Relaxed structures from a DFT study of an adlayer of hfac on Ir(211)

They can include metastable forms and reference structures, such as a clean host or a free molecule. Learned potentials proposed many of the starting structures, and made any amorphous part.

A slab (C5F6HIr120O2), relaxed in rev-vdW-DF2 with the first 60 atoms held:
134
Lattice="13.643 0 0 -2.7286 13.3674 0 0 0 30" pbc="T T F"
Ir 6.822 0 6
Ir -0.273 1.337 6
Ir 6.276 2.674 6
Ir -0.819 4.01 6
Ir 5.73 5.347 6
Ir -1.364 6.684 6
Ir 5.184 8.02 6
Ir -1.91 9.357 6
Ir 4.639 10.694 6
Ir -2.456 12.031 6
Ir 2.183 0.446 6.788
Ir 8.732 1.782 6.788
Ir 1.637 3.119 6.788
Ir 8.186 4.456 6.788
Ir 1.091 5.792 6.788
Ir 7.64 7.129 6.788
Ir 0.546 8.466 6.788
Ir 7.094 9.803 6.788
Ir 0 11.139 6.788
Ir 6.549 12.476 6.788
Ir 11.187 0.891 7.575
Ir 4.093 2.228 7.575
Ir 10.642 3.565 7.575
Ir 3.547 4.901 7.575
Ir 10.096 6.238 7.575
Ir 3.002 7.575 7.575
Ir 9.55 8.912 7.575
Ir 2.456 10.248 7.575
Ir 9.004 11.585 7.575
Ir 1.91 12.922 7.575
Ir 0 0 8.363
Ir 6.549 1.337 8.363
Ir -0.546 2.674 8.363
Ir 6.003 4.01 8.363
Ir -1.091 5.347 8.363
Ir 5.457 6.684 8.363
Ir -1.637 8.02 8.363
Ir 4.912 9.357 8.363
Ir -2.183 10.694 8.363
Ir 4.366 12.031 8.363
Ir 9.004 0.446 9.151
Ir 1.91 1.782 9.151
Ir 8.459 3.119 9.151
Ir 1.364 4.456 9.151
Ir 7.913 5.792 9.151
Ir 0.819 7.129 9.151
Ir 7.367 8.466 9.151
Ir 0.273 9.803 9.151
Ir 6.822 11.139 9.151
Ir -0.273 12.476 9.151
Ir 4.366 0.891 9.938
Ir 10.914 2.228 9.938
Ir 3.82 3.565 9.938
Ir 10.369 4.901 9.938
Ir 3.274 6.238 9.938
Ir 9.823 7.575 9.938
Ir 2.729 8.912 9.938
Ir 9.277 10.248 9.938
Ir 2.183 11.585 9.938
Ir 8.732 12.922 9.938
Ir 6.787 -0.001 10.72
Ir 13.348 1.331 10.72
Ir 6.246 2.669 10.72
Ir 12.801 4.005 10.719
Ir 5.698 5.338 10.724
Ir 12.254 6.679 10.721
Ir 5.158 8.013 10.72
Ir 11.71 9.351 10.72
Ir 4.612 10.687 10.717
Ir 11.162 12.026 10.72
Ir 2.154 0.435 11.455
Ir 8.693 1.775 11.455
Ir 1.606 3.116 11.454
Ir 8.146 4.448 11.455
Ir 1.06 5.789 11.455
Ir 7.602 7.121 11.456
Ir 0.521 8.458 11.452
Ir 7.064 9.796 11.452
Ir -0.031 11.131 11.45
Ir 6.504 12.468 11.458
Ir 11.192 0.893 12.26
Ir 4.095 2.233 12.266
Ir 10.644 3.566 12.258
Ir 3.542 4.94 12.306
Ir 10.098 6.238 12.259
Ir 3.004 7.582 12.305
Ir 9.555 8.913 12.26
Ir 2.457 10.244 12.266
Ir 9.01 11.588 12.26
Ir 1.924 12.897 12.3
Ir 6.546 1.338 13.139
Ir 13.09 2.67 13.145
Ir 5.998 4.014 13.143
Ir 12.534 5.337 13.141
Ir 5.462 6.692 13.136
Ir 4.919 9.363 13.118
Ir 11.451 10.698 13.142
Ir 4.363 12.034 13.118
Ir 10.913 13.363 13.141
Ir -1.637 8.022 13.155
Ir 8.989 0.444 13.782
Ir 1.874 1.776 13.775
Ir 8.437 3.117 13.78
Ir 1.333 4.442 13.778
Ir 7.896 5.79 13.782
Ir 0.764 7.098 13.765
Ir 7.353 8.467 13.779
Ir 0.219 9.804 13.761
Ir 6.812 11.137 13.777
Ir -0.274 12.468 13.784
Ir 4.252 0.9 14.506
Ir 10.81 2.209 14.501
Ir 3.716 3.517 14.503
Ir 10.265 4.88 14.503
Ir 9.725 7.556 14.502
Ir 9.18 10.229 14.504
Ir 8.632 12.903 14.503
Ir 3.197 6.208 14.558
Ir 2.648 8.902 14.553
Ir 2.087 11.572 14.58
C 3.143 9.794 16.399
O 2.731 11.086 16.421
O 2.934 6.449 16.605
C 2.108 8.733 16.596
F 5.391 10.567 16.616
F 5.056 8.416 16.846
H 1.152 9.164 16.922
C 4.518 9.64 17.056
C 2.36 7.417 17.163
F 0.425 6.816 18.367
F 4.397 9.802 18.4
C 1.743 7.109 18.54
F 2.334 6.067 19.134
F 1.821 8.179 19.358

A slab (C5F6HIr120O2), relaxed in rev-vdW-DF2 with the first 60 atoms held:
134
Lattice="13.643 0 0 -2.7286 13.3674 0 0 0 30" pbc="T T F"
Ir 6.822 0 6
Ir -0.273 1.337 6
Ir 6.276 2.674 6
Ir -0.819 4.01 6
Ir 5.73 5.347 6
Ir -1.364 6.684 6
Ir 5.184 8.02 6
Ir -1.91 9.357 6
Ir 4.639 10.694 6
Ir -2.456 12.031 6
Ir 2.183 0.446 6.788
Ir 8.732 1.782 6.788
Ir 1.637 3.119 6.788
Ir 8.186 4.456 6.788
Ir 1.091 5.792 6.788
Ir 7.64 7.129 6.788
Ir 0.546 8.466 6.788
Ir 7.094 9.803 6.788
Ir 0 11.139 6.788
Ir 6.549 12.476 6.788
Ir 11.187 0.891 7.575
Ir 4.093 2.228 7.575
Ir 10.642 3.565 7.575
Ir 3.547 4.901 7.575
Ir 10.096 6.238 7.575
Ir 3.002 7.575 7.575
Ir 9.55 8.912 7.575
Ir 2.456 10.248 7.575
Ir 9.004 11.585 7.575
Ir 1.91 12.922 7.575
Ir 0 0 8.363
Ir 6.549 1.337 8.363
Ir -0.546 2.674 8.363
Ir 6.003 4.01 8.363
Ir -1.091 5.347 8.363
Ir 5.457 6.684 8.363
Ir -1.637 8.02 8.363
Ir 4.912 9.357 8.363
Ir -2.183 10.694 8.363
Ir 4.366 12.031 8.363
Ir 9.004 0.446 9.151
Ir 1.91 1.782 9.151
Ir 8.459 3.119 9.151
Ir 1.364 4.456 9.151
Ir 7.913 5.792 9.151
Ir 0.819 7.129 9.151
Ir 7.367 8.466 9.151
Ir 0.273 9.803 9.151
Ir 6.822 11.139 9.151
Ir -0.273 12.476 9.151
Ir 4.366 0.891 9.938
Ir 10.914 2.228 9.938
Ir 3.82 3.565 9.938
Ir 10.369 4.901 9.938
Ir 3.274 6.238 9.938
Ir 9.823 7.575 9.938
Ir 2.729 8.912 9.938
Ir 9.277 10.248 9.938
Ir 2.183 11.585 9.938
Ir 8.732 12.922 9.938
Ir 13.34 1.333 10.72
Ir 6.252 2.668 10.719
Ir 12.793 4.002 10.724
Ir 5.705 5.343 10.721
Ir 12.252 6.676 10.72
Ir 5.161 8.014 10.72
Ir 11.707 9.35 10.717
Ir 4.614 10.689 10.72
Ir 11.152 12.03 10.72
Ir 4.071 13.361 10.721
Ir 2.144 0.438 11.455
Ir 8.7 1.779 11.454
Ir 1.597 3.111 11.455
Ir 8.154 4.452 11.455
Ir 1.054 5.785 11.456
Ir 7.615 7.121 11.452
Ir 0.515 8.459 11.452
Ir 7.063 9.794 11.45
Ir -0.045 11.131 11.458
Ir 6.519 12.466 11.455
Ir 11.189 0.896 12.266
Ir 4.095 2.229 12.258
Ir 10.636 3.603 12.306
Ir 3.549 4.901 12.259
Ir 10.099 6.245 12.305
Ir 3.006 7.576 12.26
Ir 9.552 8.907 12.266
Ir 2.461 10.251 12.26
Ir 9.019 11.56 12.3
Ir 1.914 12.924 12.26
Ir 13.641 0.001 13.139
Ir 6.541 1.333 13.145
Ir 13.092 2.677 13.143
Ir 5.985 4 13.142
Ir -1.087 5.355 13.136
Ir -1.63 8.027 13.118
Ir 4.903 9.361 13.142
Ir 11.457 10.697 13.118
Ir 4.364 12.027 13.141
Ir 5.457 6.685 13.155
Ir 8.969 0.439 13.774
Ir 1.888 1.78 13.78
Ir 8.428 3.105 13.778
Ir 1.347 4.453 13.782
Ir 7.859 5.761 13.765
Ir 0.804 7.13 13.779
Ir 7.313 8.467 13.761
Ir 0.263 9.8 13.776
Ir 6.82 11.131 13.784
Ir -0.289 12.475 13.782
Ir 4.262 0.872 14.501
Ir 10.81 2.18 14.503
Ir 3.716 3.544 14.503
Ir 3.176 6.219 14.502
Ir 2.631 8.893 14.503
Ir 2.083 11.566 14.503
Ir 8.618 12.931 14.506
Ir 10.291 4.872 14.559
Ir 9.741 7.565 14.553
Ir 9.181 10.235 14.58
C 10.237 8.456 16.399
O 9.827 9.749 16.42
O 10.021 5.111 16.605
C 9.201 7.398 16.598
F -1.154 9.221 16.603
F 12.144 7.074 16.858
H 8.244 7.829 16.921
C 11.613 8.303 17.055
C 9.446 6.079 17.162
F 7.478 5.64 18.382
F 11.497 8.482 18.396
C 8.823 5.778 18.538
F 9.304 4.652 19.074
F 9.033 6.796 19.398

A slab (C5F6HIr120O2), relaxed in rev-vdW-DF2 with the first 60 atoms held:
134
Lattice="13.643 0 0 -2.7286 13.3674 0 0 0 30" pbc="T T F"
Ir 6.822 0 6
Ir -0.273 1.337 6
Ir 6.276 2.674 6
Ir -0.819 4.01 6
Ir 5.73 5.347 6
Ir -1.364 6.684 6
Ir 5.184 8.02 6
Ir -1.91 9.357 6
Ir 4.639 10.694 6
Ir -2.456 12.031 6
Ir 2.183 0.446 6.788
Ir 8.732 1.782 6.788
Ir 1.637 3.119 6.788
Ir 8.186 4.456 6.788
Ir 1.091 5.792 6.788
Ir 7.64 7.129 6.788
Ir 0.546 8.466 6.788
Ir 7.094 9.803 6.788
Ir 0 11.139 6.788
Ir 6.549 12.476 6.788
Ir 11.187 0.891 7.575
Ir 4.093 2.228 7.575
Ir 10.642 3.565 7.575
Ir 3.547 4.901 7.575
Ir 10.096 6.238 7.575
Ir 3.002 7.575 7.575
Ir 9.55 8.912 7.575
Ir 2.456 10.248 7.575
Ir 9.004 11.585 7.575
Ir 1.91 12.922 7.575
Ir 0 0 8.363
Ir 6.549 1.337 8.363
Ir -0.546 2.674 8.363
Ir 6.003 4.01 8.363
Ir -1.091 5.347 8.363
Ir 5.457 6.684 8.363
Ir -1.637 8.02 8.363
Ir 4.912 9.357 8.363
Ir -2.183 10.694 8.363
Ir 4.366 12.031 8.363
Ir 9.004 0.446 9.151
Ir 1.91 1.782 9.151
Ir 8.459 3.119 9.151
Ir 1.364 4.456 9.151
Ir 7.913 5.792 9.151
Ir 0.819 7.129 9.151
Ir 7.367 8.466 9.151
Ir 0.273 9.803 9.151
Ir 6.822 11.139 9.151
Ir -0.273 12.476 9.151
Ir 4.366 0.891 9.938
Ir 10.914 2.228 9.938
Ir 3.82 3.565 9.938
Ir 10.369 4.901 9.938
Ir 3.274 6.238 9.938
Ir 9.823 7.575 9.938
Ir 2.729 8.912 9.938
Ir 9.277 10.248 9.938
Ir 2.183 11.585 9.938
Ir 8.732 12.922 9.938
Ir 13.34 1.333 10.72
Ir 6.252 2.668 10.719
Ir 12.793 4.002 10.724
Ir 5.705 5.343 10.721
Ir 12.252 6.676 10.72
Ir 5.161 8.014 10.721
Ir 11.707 9.35 10.717
Ir 4.614 10.689 10.72
Ir 11.152 12.03 10.72
Ir 4.07 13.361 10.721
Ir 2.144 0.438 11.455
Ir 8.7 1.779 11.454
Ir 1.597 3.111 11.455
Ir 8.154 4.452 11.455
Ir 1.053 5.784 11.457
Ir 7.615 7.121 11.452
Ir 0.515 8.459 11.452
Ir 7.063 9.794 11.45
Ir -0.045 11.131 11.458
Ir 6.519 12.466 11.455
Ir 11.189 0.896 12.266
Ir 4.095 2.229 12.258
Ir 10.636 3.603 12.305
Ir 3.549 4.901 12.259
Ir 10.098 6.245 12.305
Ir 3.006 7.576 12.261
Ir 9.551 8.908 12.266
Ir 2.461 10.251 12.261
Ir 9.019 11.56 12.3
Ir 1.914 12.924 12.26
Ir 13.641 0.001 13.139
Ir 6.541 1.333 13.145
Ir 13.092 2.677 13.143
Ir 5.985 4 13.141
Ir -1.087 5.355 13.136
Ir -1.629 8.027 13.118
Ir 4.903 9.361 13.142
Ir 11.457 10.697 13.118
Ir 4.364 12.027 13.141
Ir 5.457 6.685 13.156
Ir 8.968 0.439 13.774
Ir 1.888 1.78 13.78
Ir 8.428 3.106 13.778
Ir 1.347 4.453 13.782
Ir 7.859 5.762 13.765
Ir 0.804 7.13 13.779
Ir 7.314 8.467 13.762
Ir 0.263 9.8 13.777
Ir 6.819 11.131 13.784
Ir -0.289 12.475 13.782
Ir 4.261 0.872 14.501
Ir 10.81 2.18 14.503
Ir 3.716 3.544 14.503
Ir 3.176 6.219 14.502
Ir 2.631 8.893 14.503
Ir 2.083 11.566 14.504
Ir 8.618 12.931 14.506
Ir 10.29 4.871 14.558
Ir 9.745 7.564 14.554
Ir 9.18 10.235 14.58
C 10.244 8.463 16.395
O 9.827 9.752 16.42
O 10.057 5.117 16.604
C 9.216 7.393 16.596
F -1.16 9.255 16.634
F 12.171 7.097 16.821
H 8.26 7.817 16.93
C 11.62 8.311 17.052
C 9.497 6.089 17.174
F 11.491 8.445 18.399
F 7.974 4.89 18.539
C 8.999 5.772 18.598
F 8.558 6.882 19.224
F 9.984 5.228 19.334

A slab (C5F6HIr120O2), relaxed in rev-vdW-DF2 with the first 60 atoms held:
134
Lattice="13.643 0 0 -2.7286 13.3674 0 0 0 30" pbc="T T F"
Ir 6.822 0 6
Ir -0.273 1.337 6
Ir 6.276 2.674 6
Ir -0.819 4.01 6
Ir 5.73 5.347 6
Ir -1.364 6.684 6
Ir 5.184 8.02 6
Ir -1.91 9.357 6
Ir 4.639 10.694 6
Ir -2.456 12.031 6
Ir 2.183 0.446 6.788
Ir 8.732 1.782 6.788
Ir 1.637 3.119 6.788
Ir 8.186 4.456 6.788
Ir 1.091 5.792 6.788
Ir 7.64 7.129 6.788
Ir 0.546 8.466 6.788
Ir 7.094 9.803 6.788
Ir 0 11.139 6.788
Ir 6.549 12.476 6.788
Ir 11.187 0.891 7.575
Ir 4.093 2.228 7.575
Ir 10.642 3.565 7.575
Ir 3.547 4.901 7.575
Ir 10.096 6.238 7.575
Ir 3.002 7.575 7.575
Ir 9.55 8.912 7.575
Ir 2.456 10.248 7.575
Ir 9.004 11.585 7.575
Ir 1.91 12.922 7.575
Ir 0 0 8.363
Ir 6.549 1.337 8.363
Ir -0.546 2.674 8.363
Ir 6.003 4.01 8.363
Ir -1.091 5.347 8.363
Ir 5.457 6.684 8.363
Ir -1.637 8.02 8.363
Ir 4.912 9.357 8.363
Ir -2.183 10.694 8.363
Ir 4.366 12.031 8.363
Ir 9.004 0.446 9.151
Ir 1.91 1.782 9.151
Ir 8.459 3.119 9.151
Ir 1.364 4.456 9.151
Ir 7.913 5.792 9.151
Ir 0.819 7.129 9.151
Ir 7.367 8.466 9.151
Ir 0.273 9.803 9.151
Ir 6.822 11.139 9.151
Ir -0.273 12.476 9.151
Ir 4.366 0.891 9.938
Ir 10.914 2.228 9.938
Ir 3.82 3.565 9.938
Ir 10.369 4.901 9.938
Ir 3.274 6.238 9.938
Ir 9.823 7.575 9.938
Ir 2.729 8.912 9.938
Ir 9.277 10.248 9.938
Ir 2.183 11.585 9.938
Ir 8.732 12.922 9.938
Ir 13.34 1.331 10.72
Ir 6.253 2.668 10.719
Ir 12.794 3.999 10.722
Ir 5.704 5.343 10.72
Ir 12.253 6.679 10.719
Ir 5.16 8.015 10.721
Ir 11.705 9.352 10.719
Ir 4.614 10.69 10.719
Ir 11.153 12.027 10.722
Ir 4.07 13.363 10.721
Ir 2.144 0.437 11.455
Ir 8.703 1.778 11.455
Ir 1.6 3.111 11.456
Ir 8.153 4.452 11.455
Ir 1.047 5.783 11.463
Ir 7.611 7.126 11.453
Ir 0.513 8.459 11.455
Ir 7.063 9.795 11.453
Ir -0.038 11.133 11.458
Ir 6.519 12.467 11.455
Ir 11.191 0.891 12.267
Ir 4.098 2.229 12.259
Ir 10.641 3.597 12.296
Ir 3.549 4.902 12.26
Ir 10.094 6.245 12.268
Ir 3.006 7.575 12.261
Ir 9.546 8.904 12.29
Ir 2.464 10.25 12.261
Ir 9.015 11.551 12.305
Ir 1.918 12.923 12.261
Ir 13.642 0 13.138
Ir 6.548 1.341 13.146
Ir 13.093 2.673 13.141
Ir 5.989 4 13.14
Ir 12.539 5.344 13.135
Ir -1.629 8.025 13.11
Ir 4.902 9.357 13.145
Ir -2.176 10.699 13.121
Ir 4.364 12.031 13.146
Ir 5.459 6.686 13.154
Ir 8.973 0.437 13.775
Ir 1.889 1.779 13.78
Ir 8.447 3.127 13.78
Ir 1.345 4.453 13.783
Ir 7.86 5.769 13.76
Ir 0.804 7.128 13.784
Ir 7.324 8.468 13.771
Ir 0.26 9.797 13.781
Ir 6.797 11.134 13.781
Ir -0.287 12.474 13.782
Ir 4.264 0.873 14.502
Ir 10.815 2.182 14.504
Ir 3.716 3.543 14.502
Ir 3.175 6.217 14.503
Ir 2.629 8.891 14.505
Ir 2.084 11.564 14.503
Ir 8.617 12.926 14.503
Ir 10.291 4.872 14.582
Ir 9.765 7.555 14.557
Ir 9.205 10.241 14.556
C 10.707 7.828 16.416
O 10.143 5.461 16.502
C 9.693 6.741 16.513
H 11.73 7.436 16.511
O 9.856 10.101 16.524
F 7.47 6.04 16.986
C 10.559 9.166 16.978
C 8.447 6.883 17.386
F 7.944 8.141 17.368
F -0.914 9.674 17.742
C 11.451 9.523 18.182
F 8.744 6.584 18.673
F 11.069 10.656 18.777
F 11.443 8.525 19.091

A slab (C5F6HIr120O2), relaxed in rev-vdW-DF2 with the first 60 atoms held:
134
Lattice="13.643 0 0 -2.7286 13.3674 0 0 0 30" pbc="T T F"
Ir 6.822 0 6
Ir -0.273 1.337 6
Ir 6.276 2.674 6
Ir -0.819 4.01 6
Ir 5.73 5.347 6
Ir -1.364 6.684 6
Ir 5.184 8.02 6
Ir -1.91 9.357 6
Ir 4.639 10.694 6
Ir -2.456 12.031 6
Ir 2.183 0.446 6.788
Ir 8.732 1.782 6.788
Ir 1.637 3.119 6.788
Ir 8.186 4.456 6.788
Ir 1.091 5.792 6.788
Ir 7.64 7.129 6.788
Ir 0.546 8.466 6.788
Ir 7.094 9.803 6.788
Ir 0 11.139 6.788
Ir 6.549 12.476 6.788
Ir 11.187 0.891 7.575
Ir 4.093 2.228 7.575
Ir 10.642 3.565 7.575
Ir 3.547 4.901 7.575
Ir 10.096 6.238 7.575
Ir 3.002 7.575 7.575
Ir 9.55 8.912 7.575
Ir 2.456 10.248 7.575
Ir 9.004 11.585 7.575
Ir 1.91 12.922 7.575
Ir 0 0 8.363
Ir 6.549 1.337 8.363
Ir -0.546 2.674 8.363
Ir 6.003 4.01 8.363
Ir -1.091 5.347 8.363
Ir 5.457 6.684 8.363
Ir -1.637 8.02 8.363
Ir 4.912 9.357 8.363
Ir -2.183 10.694 8.363
Ir 4.366 12.031 8.363
Ir 9.004 0.446 9.151
Ir 1.91 1.782 9.151
Ir 8.459 3.119 9.151
Ir 1.364 4.456 9.151
Ir 7.913 5.792 9.151
Ir 0.819 7.129 9.151
Ir 7.367 8.466 9.151
Ir 0.273 9.803 9.151
Ir 6.822 11.139 9.151
Ir -0.273 12.476 9.151
Ir 4.366 0.891 9.938
Ir 10.914 2.228 9.938
Ir 3.82 3.565 9.938
Ir 10.369 4.901 9.938
Ir 3.274 6.238 9.938
Ir 9.823 7.575 9.938
Ir 2.729 8.912 9.938
Ir 9.277 10.248 9.938
Ir 2.183 11.585 9.938
Ir 8.732 12.922 9.938
Ir 13.348 1.335 10.72
Ir 6.243 2.668 10.719
Ir 12.801 4.006 10.719
Ir 5.698 5.336 10.723
Ir 12.253 6.681 10.718
Ir 5.159 8.014 10.713
Ir 11.708 9.354 10.72
Ir 4.611 10.69 10.717
Ir 11.162 12.028 10.719
Ir 4.06 13.365 10.725
Ir 0.519 8.465 11.449
Ir 2.156 0.438 11.456
Ir 8.69 1.774 11.454
Ir 1.609 3.117 11.454
Ir 8.147 4.447 11.456
Ir 1.058 5.79 11.453
Ir 7.595 7.119 11.463
Ir 7.062 9.796 11.452
Ir -0.032 11.137 11.456
Ir 6.512 12.471 11.456
Ir 11.195 0.893 12.26
Ir 4.095 2.225 12.271
Ir 10.645 3.565 12.258
Ir 3.548 4.939 12.301
Ir 10.099 6.24 12.26
Ir 3.002 7.578 12.262
Ir 9.555 8.913 12.261
Ir 2.451 10.26 12.294
Ir 9.008 11.587 12.259
Ir 1.923 12.886 12.322
Ir 13.634 0.006 13.138
Ir 6.546 1.335 13.138
Ir -0.547 2.684 13.144
Ir 6 4.009 13.14
Ir 12.539 5.339 13.141
Ir 5.446 6.683 13.135
Ir 12.003 8.023 13.146
Ir 4.924 9.356 13.106
Ir 11.449 10.699 13.149
Ir 4.377 12.031 13.12
Ir 8.991 0.445 13.779
Ir 1.873 1.778 13.776
Ir 8.439 3.115 13.781
Ir 1.36 4.467 13.783
Ir 7.895 5.789 13.783
Ir 0.759 7.107 13.754
Ir 7.355 8.467 13.784
Ir 0.216 9.807 13.761
Ir 6.809 11.132 13.775
Ir -0.311 12.482 13.781
Ir 4.246 0.913 14.508
Ir 10.813 2.211 14.503
Ir 3.724 3.522 14.509
Ir 10.266 4.879 14.501
Ir 9.724 7.555 14.502
Ir 2.641 8.872 14.507
Ir 9.18 10.231 14.505
Ir 8.631 12.901 14.502
Ir 3.183 6.219 14.61
Ir 2.156 11.572 14.593
O 3.136 6.939 16.498
C 2.495 8.155 16.504
C 3.342 9.347 16.454
C 2.996 10.791 16.527
H 4.413 9.14 16.558
O 1.781 11.291 16.598
F 5.342 11.318 16.739
F 0.486 6.94 16.892
F 3.925 12.975 16.907
F 0.341 9.105 17.068
C 4.099 11.667 17.156
C 1.162 8.057 17.257
F 4.066 11.493 18.503
F 1.411 7.962 18.587

A slab (C10F12H2Ir120O4), relaxed in rev-vdW-DF2 with the first 60 atoms held:
148
Lattice="13.643 0 0 -2.7286 13.3674 0 0 0 30" pbc="T T F"
Ir 6.822 0 6
Ir -0.273 1.337 6
Ir 6.276 2.674 6
Ir -0.819 4.01 6
Ir 5.73 5.347 6
Ir -1.364 6.684 6
Ir 5.184 8.02 6
Ir -1.91 9.357 6
Ir 4.639 10.694 6
Ir -2.456 12.031 6
Ir 2.183 0.446 6.788
Ir 8.732 1.782 6.788
Ir 1.637 3.119 6.788
Ir 8.186 4.456 6.788
Ir 1.091 5.792 6.788
Ir 7.64 7.129 6.788
Ir 0.546 8.466 6.788
Ir 7.094 9.803 6.788
Ir 0 11.139 6.788
Ir 6.549 12.476 6.788
Ir 11.187 0.891 7.575
Ir 4.093 2.228 7.575
Ir 10.642 3.565 7.575
Ir 3.547 4.901 7.575
Ir 10.096 6.238 7.575
Ir 3.002 7.575 7.575
Ir 9.55 8.912 7.575
Ir 2.456 10.248 7.575
Ir 9.004 11.585 7.575
Ir 1.91 12.922 7.575
Ir 0 0 8.363
Ir 6.549 1.337 8.363
Ir -0.546 2.674 8.363
Ir 6.003 4.01 8.363
Ir -1.091 5.347 8.363
Ir 5.457 6.684 8.363
Ir -1.637 8.02 8.363
Ir 4.912 9.357 8.363
Ir -2.183 10.694 8.363
Ir 4.366 12.031 8.363
Ir 9.004 0.446 9.151
Ir 1.91 1.782 9.151
Ir 8.459 3.119 9.151
Ir 1.364 4.456 9.151
Ir 7.913 5.792 9.151
Ir 0.819 7.129 9.151
Ir 7.367 8.466 9.151
Ir 0.273 9.803 9.151
Ir 6.822 11.139 9.151
Ir -0.273 12.476 9.151
Ir 4.366 0.891 9.938
Ir 10.914 2.228 9.938
Ir 3.82 3.565 9.938
Ir 10.369 4.901 9.938
Ir 3.274 6.238 9.938
Ir 9.823 7.575 9.938
Ir 2.729 8.912 9.938
Ir 9.277 10.248 9.938
Ir 2.183 11.585 9.938
Ir 8.732 12.922 9.938
Ir 13.344 1.332 10.719
Ir 6.248 2.669 10.717
Ir 12.795 4.001 10.721
Ir 5.699 5.339 10.723
Ir 12.253 6.676 10.719
Ir 5.16 8.011 10.718
Ir 11.709 9.349 10.716
Ir 4.613 10.688 10.716
Ir 11.153 12.03 10.718
Ir 4.061 13.366 10.718
Ir 7.069 9.795 11.448
Ir 2.152 0.435 11.457
Ir 8.699 1.779 11.455
Ir 1.603 3.115 11.456
Ir 8.152 4.452 11.456
Ir 1.059 5.788 11.458
Ir 7.614 7.12 11.454
Ir 0.527 8.459 11.451
Ir -0.039 11.129 11.455
Ir 6.512 12.465 11.459
Ir 11.191 0.897 12.264
Ir 4.094 2.233 12.262
Ir 10.635 3.604 12.302
Ir 3.542 4.937 12.302
Ir 10.099 6.245 12.303
Ir 3.007 7.581 12.302
Ir 9.553 8.908 12.264
Ir 2.461 10.245 12.264
Ir 9.023 11.562 12.297
Ir 1.926 12.896 12.298
Ir 6.547 1.335 13.139
Ir 13.093 2.673 13.144
Ir 5.989 4.004 13.141
Ir 12.547 5.345 13.133
Ir 5.47 6.693 13.146
Ir -1.622 8.027 13.126
Ir 4.919 9.368 13.113
Ir 11.457 10.7 13.117
Ir 4.37 12.031 13.113
Ir -2.724 13.365 13.136
Ir 8.976 0.442 13.776
Ir 1.875 1.777 13.775
Ir 8.429 3.107 13.778
Ir 1.339 4.444 13.78
Ir 7.864 5.762 13.766
Ir 0.773 7.103 13.766
Ir 7.321 8.473 13.759
Ir 0.233 9.805 13.76
Ir 6.833 11.134 13.78
Ir -0.267 12.47 13.786
Ir 4.256 0.901 14.504
Ir 10.814 2.183 14.501
Ir 3.72 3.516 14.502
Ir 8.626 12.933 14.506
Ir 10.293 4.872 14.559
Ir 3.204 6.21 14.556
Ir 9.745 7.567 14.553
Ir 2.661 8.903 14.552
Ir 9.188 10.239 14.58
Ir 2.096 11.573 14.581
C 10.22 8.458 16.406
O 9.808 9.75 16.428
C 3.179 9.796 16.39
O 2.771 11.088 16.412
O 10.018 5.115 16.606
O 2.967 6.454 16.603
C 9.186 7.396 16.592
C 2.143 8.736 16.6
F -1.186 9.253 16.634
F 5.424 10.577 16.629
F 5.104 8.421 16.815
F 12.151 7.097 16.857
H 8.223 7.824 16.905
H 1.193 9.17 16.934
C 4.555 9.639 17.047
C 11.591 8.311 17.071
C 9.431 6.078 17.158
C 2.406 7.426 17.172
F 7.45 5.625 18.349
F 11.472 8.469 18.412
F 4.429 9.771 18.392
C 8.79 5.774 18.526
F 1.073 6.052 18.581
C 1.914 7.106 18.599
F 9.274 4.655 19.072
F 1.264 8.155 19.143
F 2.963 6.799 19.388
F 8.98 6.798 19.384
